Relaxed surfaces of Mg3K6As4S12 (I-43d)

Miller indices refer to the conventional cell with roughly a = 14.3 Å. A slab's termination, or an adsorbate's site, needn't be the most stable one. Unless it was free, the lattice is the bulk crystal's, which may come from another functional.

A (100) slab (16 As, 24 K, 12 Mg and 48 S atoms), relaxed in r2SCAN with the first 43 atoms held:
100
Lattice="14.1616 0 0 0 14.1616 0 0 0 29.5415" pbc="T T F"
S 8.671 0.682 12.117
S 5.491 6.398 12.117
S 8.054 8.671 12.408
S 6.108 12.571 12.408
As 0.591 7.672 12.499
As 13.57 13.57 12.499
K 7.081 3.54 12.877
K 3.54 0.214 13.091
Mg 10.621 1.77 13.091
Mg 3.54 5.311 13.091
K 10.621 6.867 13.091
K 3.54 10.408 13.091
K 10.621 10.835 13.091
K 0 3.54 13.304
As 6.49 7.672 13.682
As 7.672 13.57 13.682
S 13.188 8.671 13.773
S 0.973 12.571 13.773
S 12.571 0.682 14.064
S 1.59 6.398 14.064
S 6.398 0.973 14.681
S 7.763 6.108 14.681
Mg 0 10.621 14.861
S 9.648 2.858 15.041
S 4.514 4.223 15.041
S 9.939 9.031 15.658
S 4.223 12.211 15.658
S 1.95 9.648 15.949
S 12.211 11.594 15.949
As 2.949 2.949 16.04
As 11.212 4.132 16.04
K 7.081 10.621 16.417
K 0.214 0 16.631
Mg 5.311 0 16.631
K 10.408 0 16.631
K 3.754 7.081 16.631
Mg 8.851 7.081 16.631
K 13.948 7.081 16.631
K 7.081 3.54 16.845
As 11.212 10.03 17.222
As 2.949 11.212 17.222
S 12.211 2.567 17.313
S 1.95 4.514 17.313
S 2.709 9.596 7.743
S 11.452 11.647 7.743
Mg 7.081 3.54 8.15
S 8.959 2.277 8.536
S 5.203 4.804 8.536
As 10.157 10.229 8.756
As 4.004 11.013 8.756
K 0 10.621 8.935
S 4.091 1.539 9.03
S 10.071 5.542 9.03
K 0 3.54 9.504
K 7.311 7.376 9.644
K 6.85 13.866 9.644
K 3.265 7.283 9.745
K 10.896 13.959 9.745
Mg 2.373 0.106 9.97
Mg 11.789 6.975 9.97
S 5.147 9.654 10.207
S 9.015 11.589 10.207
As 4.624 3.36 10.268
As 9.538 3.721 10.268
S 11.609 9.272 10.315
S 2.552 11.97 10.315
S 11.445 2.833 10.955
S 2.717 4.248 10.955
Mg 7.081 10.621 11.322
S 0.698 1.046 11.403
S 13.464 6.035 11.403
S 4.29 1.992 17.543
S 9.872 5.089 17.543
S 4.496 9.932 18.188
S 9.666 11.311 18.188
S 7.753 8.231 18.466
S 6.408 13.011 18.466
Mg 0 3.54 18.565
As 8.083 0.174 19.264
As 6.079 6.907 19.264
S 1.452 7.825 19.283
S 12.71 13.418 19.283
S 1.168 1.61 19.438
S 12.993 5.471 19.438
S 7.076 1.975 19.887
K 10.116 3.001 19.938
K 4.046 4.08 19.938
S 7.086 5.106 19.887
K 0 10.621 19.853
Mg 3.57 8.58 19.971
Mg 10.592 12.662 19.971
K 3.971 0.13 20.23
K 10.19 6.951 20.23
K 7.081 10.621 20.397
As 14.12 0.298 20.882
As 0.042 6.783 20.882
S 5.468 7.94 21.22
S 8.694 13.302 21.22
S 12.749 8.323 21.344
S 1.413 12.919 21.344

A (110) slab (16 As, 24 K, 12 Mg and 48 S atoms), relaxed in r2SCAN with the first 62 atoms held:
100
Lattice="12.2643 0 0 -4.0881 11.5629 0 0 0 35.9988" pbc="T T F"
As 2.385 3.373 12.156
S 2.794 1.168 12.351
S 0.17 3.38 12.556
K 10.097 5.869 12.841
S 4.258 8.05 12.787
As 8.518 1.925 12.993
As 6.473 7.707 12.993
K 12.141 0.087 13.144
S 6.302 2.268 13.198
S -1.874 9.161 13.429
S 0.75 6.95 13.634
As 0.341 9.155 13.829
S 3.13 4.07 14.163
Mg 3.066 6.504 14.244
S 9.262 3.315 14.599
S 6.882 8.978 14.805
K 3.965 10.205 15.345
K 3.965 1.271 15.496
K 6.256 4.511 15.496
Mg -3.066 8.672 15.496
K 0.123 4.249 15.647
S -2.006 6.591 16.187
S 4.126 6.947 16.392
Mg 9.198 2.168 16.748
S 6.882 1.417 16.829
As 0.341 0.483 17.163
S 10.39 0.133 17.358
S -3.002 9.959 17.563
S 4.126 3.807 17.794
K 0.123 8.585 17.848
As 3.064 5.781 17.999
As 9.196 5.781 17.999
S 10.258 3.807 18.205
K 6.256 8.585 18.15
S 3.13 9.959 18.436
S 4.258 0.133 18.641
As 6.473 0.483 18.835
S 0.75 1.417 19.17
Mg 3.066 2.168 19.251
S -2.006 6.947 19.606
S 4.126 6.591 19.812
K 6.256 4.249 20.352
K 10.097 1.271 20.503
K 0.123 4.511 20.503
Mg 3.066 8.672 20.503
K -2.167 10.205 20.654
S 0.75 8.978 21.194
S 3.13 3.315 21.399
S 9.262 4.07 21.835
Mg 9.198 6.504 21.755
As 6.473 9.155 22.17
S 6.882 6.95 22.364
S 4.258 9.161 22.57
S 0.17 2.268 22.801
K 6.009 0.087 22.855
As 2.385 1.925 23.006
As 0.341 7.707 23.006
K 3.965 5.869 23.157
S -1.874 8.05 23.212
S 6.302 3.38 23.442
S 8.926 1.168 23.648
As 8.518 3.373 23.842
K 8.099 2.095 8.071
S 6.093 9.741 8.111
S 7.536 5.427 8.453
S -1.43 4.29 8.638
S 3.835 6.608 8.937
Mg 5.978 7.428 9.079
S 5.552 0.825 9.246
K 2.991 9.604 9.204
K 4.823 3.836 9.564
As 9.237 5.282 9.774
K -1.344 10.832 9.777
S 12.055 0.443 9.935
As 6.224 10.617 10.109
Mg -0.915 2.697 10.485
K 1.426 6.417 10.621
S 8.98 3.01 11.019
S 7.294 8.699 11.055
Mg 5.202 0.738 11.579
S 1.073 9.835 11.827
S 7.206 9.835 24.172
Mg 11.334 0.738 24.419
S 1.162 8.699 24.944
S 2.848 3.01 24.979
K 7.558 6.417 25.378
Mg 5.217 2.697 25.513
As 0.091 10.617 25.89
S 5.923 0.443 26.064
As 3.105 5.282 26.225
K 4.788 10.832 26.222
K -1.309 3.836 26.435
S 11.684 0.825 26.753
K -3.141 9.604 26.795
Mg -0.154 7.428 26.92
S -2.297 6.608 27.061
S 4.702 4.29 27.361
S 1.404 5.427 27.546
K 1.967 2.095 27.928
S -0.039 9.741 27.888

A (310) slab (24 As, 36 K, 18 Mg and 72 S atoms), relaxed in r2SCAN with the first 75 atoms held:
150
Lattice="14.1616 0 0 -7.0808 22.3914 0 0 0 30.6161" pbc="T T F"
S 6.108 5.629 12.166
K 0.214 1.12 12.339
Mg 5.311 1.12 12.339
K 10.408 1.12 12.339
K 7.081 12.113 12.272
S 4.514 14.381 12.309
S -4.223 17.1 12.258
S 2.858 7.53 12.421
S -2.567 10.249 12.37
K 0 12.518 12.407
S -0.973 19.002 12.513
As 7.672 4.104 12.711
As -2.949 15.3 12.711
S 1.95 16.629 12.751
S -6.108 20.297 12.944
As -0.591 5.226 13.085
K 7.081 15.877 13.527
S 9.648 13.95 13.604
K 3.54 4.411 13.662
S 12.571 3.339 13.799
As 2.949 14.926 13.833
S 6.398 2.662 13.88
S -2.858 21.971 13.882
Mg -3.54 11.756 14.019
Mg 0 17.353 14.019
S 0.682 9.995 14.272
S 8.671 5.186 14.414
K 3.54 19.1 14.376
Mg 1.77 7.837 14.579
K 6.867 7.837 14.579
K 10.835 7.837 14.579
S -1.95 16.014 14.598
S 5.131 22.052 14.559
S 8.671 10.488 14.743
K -3.54 18.965 14.781
S 0.682 5.679 14.885
Mg 10.621 3.919 15.138
Mg 7.081 20.712 15.138
As 2.949 0.748 15.324
S 6.398 13.012 15.278
S 4.223 16.095 15.275
S -1.59 12.335 15.358
K 3.54 11.263 15.495
S 9.648 1.724 15.554
K 0 22.189 15.631
As -0.591 10.448 16.072
S 0.973 17.769 16.213
As 11.212 0.374 16.446
As 7.672 11.57 16.446
S -5.131 21.436 16.406
S 6.108 19.063 16.645
S 2.858 8.144 16.737
S 4.514 1.293 16.848
K 0 3.156 16.75
S 11.594 5.425 16.787
K -3.754 14.554 16.818
K 0.214 14.554 16.818
Mg 5.311 14.554 16.818
K 7.081 3.561 16.885
S 2.858 20.965 16.899
S 6.108 10.045 16.991
As 4.132 6.344 17.19
S 9.031 7.673 17.23
As 7.672 17.539 17.19
S 0.973 11.34 17.422
As -0.591 18.661 17.563
K 0 6.92 18.005
S 2.567 4.993 18.082
K 3.54 17.846 18.14
As 10.03 5.97 18.311
S -1.59 16.774 18.277
S 4.223 13.014 18.36
S 6.398 16.097 18.358
Mg 3.54 2.799 18.497
Mg 7.081 8.397 18.497
S 9.331 3.881 8.016
K -0.164 21.277 7.963
As 10.795 2.299 8.091
S 1.992 3.128 8.229
S 4.096 0.248 8.311
S 9.452 0.572 8.951
K 6.755 2.434 9.002
S -2.558 8.423 9.435
S 5.438 12.391 9.394
As 5.983 14.422 9.522
As 2.761 1.453 9.562
Mg 0.085 3.446 9.609
Mg 3.373 20.996 9.745
K 3.481 5.636 9.949
S 1.414 14.182 9.93
S 8.119 14.377 9.937
S 12.015 2.779 10.024
S 5.064 8.623 9.961
S 1.594 19.358 10.05
K 3.455 16.598 10.088
K 10.57 5.639 10.27
S 6.552 18.118 10.323
K -0.335 16.476 10.438
Mg 8.39 16.67 10.54
As 10.244 9.608 10.633
Mg 3.237 12.93 10.572
S 5.46 21.325 10.849
S 4.201 2.659 10.876
Mg 6.926 7.535 10.949
K -3.542 20.589 10.919
S -0.531 21.947 10.928
K -0.015 8.794 11.191
S 2.555 10.703 11.217
S 0.956 4.313 11.704
S 9.043 7.978 11.827
As 4.147 9.31 11.915
As 0.692 20.38 11.928
As 6.107 19.538 12.044
K 10.333 10.244 18.848
Mg 1.431 21.314 18.795
S -5.427 18.659 18.92
K 6.84 21.382 18.9
S 8.002 1.192 18.983
S -1.968 13.017 18.981
K -3.313 21.439 18.985
S 5.111 7.067 19.057
S 1.629 1.465 19.217
K 3.684 10.007 19.185
Mg -3.698 17.049 19.327
S 0.557 19.196 19.433
Mg 0.02 11.82 19.63
S 5.494 3.448 19.807
S -0.946 3.75 19.823
S 11.288 7.184 19.806
S -4.615 14.992 19.964
K 6.949 12.017 20.335
As 3.223 13.823 20.257
K 10.608 2.139 20.624
S 7.646 8.953 20.699
As 6.644 1.749 20.825
Mg -1.216 5.84 20.84
K 7.475 5.765 20.899
As -2.947 13.704 20.93
As 0.438 2.285 21.008
S -1.046 9.941 20.964
S 2.012 12.009 20.995
K 3.337 5.399 21.101
S 13.248 0.642 21.435
K 7.036 16.084 21.387
S 9.94 12.022 21.479
S 4.816 13.998 21.706
S 0.672 7.014 21.806
As 0.715 9.246 21.931
S 7.985 2.867 22.107
K 10.121 9.142 22.333

A (211) slab (16 As, 24 K, 12 Mg and 48 S atoms), relaxed in r2SCAN with the first 44 atoms held:
100
Lattice="12.2643 0 0 0 20.0275 0 0 0 25.852" pbc="T T F"
K 2.167 4.856 10.583
K 8.3 5.158 10.583
Mg 11.242 2.503 10.671
Mg 5.11 7.51 10.671
S 8.926 1.813 10.976
S 2.794 8.201 10.976
S 3.13 11.621 11.095
S 9.262 18.421 11.095
S 0.17 0.436 11.16
As 2.385 0.836 11.153
As 8.518 9.178 11.153
S 6.302 9.578 11.16
S 10.258 14.815 11.587
S 4.126 15.226 11.587
S 9.262 11.185 11.85
S 3.13 18.857 11.85
S 11.306 4.571 11.958
S 5.174 5.443 11.958
K 6.256 12.668 12.029
K 0.123 17.373 12.029
K 6.009 2.352 12.203
K 12.141 7.661 12.203
K 0.123 12.517 12.291
K 6.256 17.524 12.291
K 10.097 0.151 13.649
K 3.965 9.863 13.649
As 3.064 15.021 13.561
As 9.196 15.021 13.561
S 8.346 4.365 13.695
S 2.214 5.649 13.695
As 10.562 4.171 14.044
As 4.429 5.843 14.044
Mg 9.198 11.265 14.284
Mg 3.066 18.776 14.284
S 4.126 13.208 14.371
S 10.258 16.833 14.371
S 6.882 10.656 14.73
S 10.258 13.414 14.727
S 4.126 16.628 14.727
S 0.75 19.386 14.73
K 1.921 2.503 14.832
K 8.053 7.51 14.832
S 4.838 3.836 14.978
S 10.97 6.178 14.978
S 4.766 13.606 7.978
S 10.898 16.435 7.978
As 10.904 4.853 8.135
As 4.772 5.161 8.135
K 5.787 10.341 8.13
K 11.919 19.7 8.13
S 12.222 3.132 8.535
S 6.09 6.882 8.535
As 6.801 13.853 8.786
As 0.668 16.189 8.786
S 2.757 0.611 8.911
Mg 5.007 1.391 8.851
S 6.066 3.491 8.857
S 12.198 6.522 8.857
Mg 11.139 8.622 8.851
S 8.889 9.402 8.911
K 10.232 12.602 9.109
K 4.099 17.439 9.109
S 0.87 14.047 9.231
S 7.002 15.995 9.231
As 8.552 0.003 9.696
As 2.42 10.011 9.696
Mg 3.207 13.708 9.885
Mg 9.34 16.333 9.885
S 0.176 10.241 10.019
S 6.308 19.8 10.019
As 6.553 0.228 15.716
As 0.42 9.786 15.716
Mg 7.1 4.034 15.759
Mg 0.968 5.98 15.759
S 4.262 0.269 15.864
S 10.394 9.745 15.864
Mg 3.066 12.746 16.596
Mg 9.198 17.295 16.596
K 6.126 14.824 16.67
K 12.258 15.217 16.67
As 6.553 10.368 16.907
S 0.858 11.563 16.934
S 6.99 18.479 16.934
As 0.421 19.673 16.907
S 4.379 10.488 16.997
S 10.511 19.553 16.997
S 7.181 2.005 17.131
S 0.202 3.819 17.148
S 6.334 6.194 17.148
S 1.049 8.009 17.131
S 1.018 1.967 17.751
S 7.15 8.047 17.751
K 10.046 12.539 17.765
K 3.914 17.502 17.765
K 4.226 2.604 17.866
K 10.359 7.41 17.866
S 2.933 14.672 17.857
S 9.065 15.37 17.857
K 10.075 2.155 18.321
K 3.942 7.859 18.321
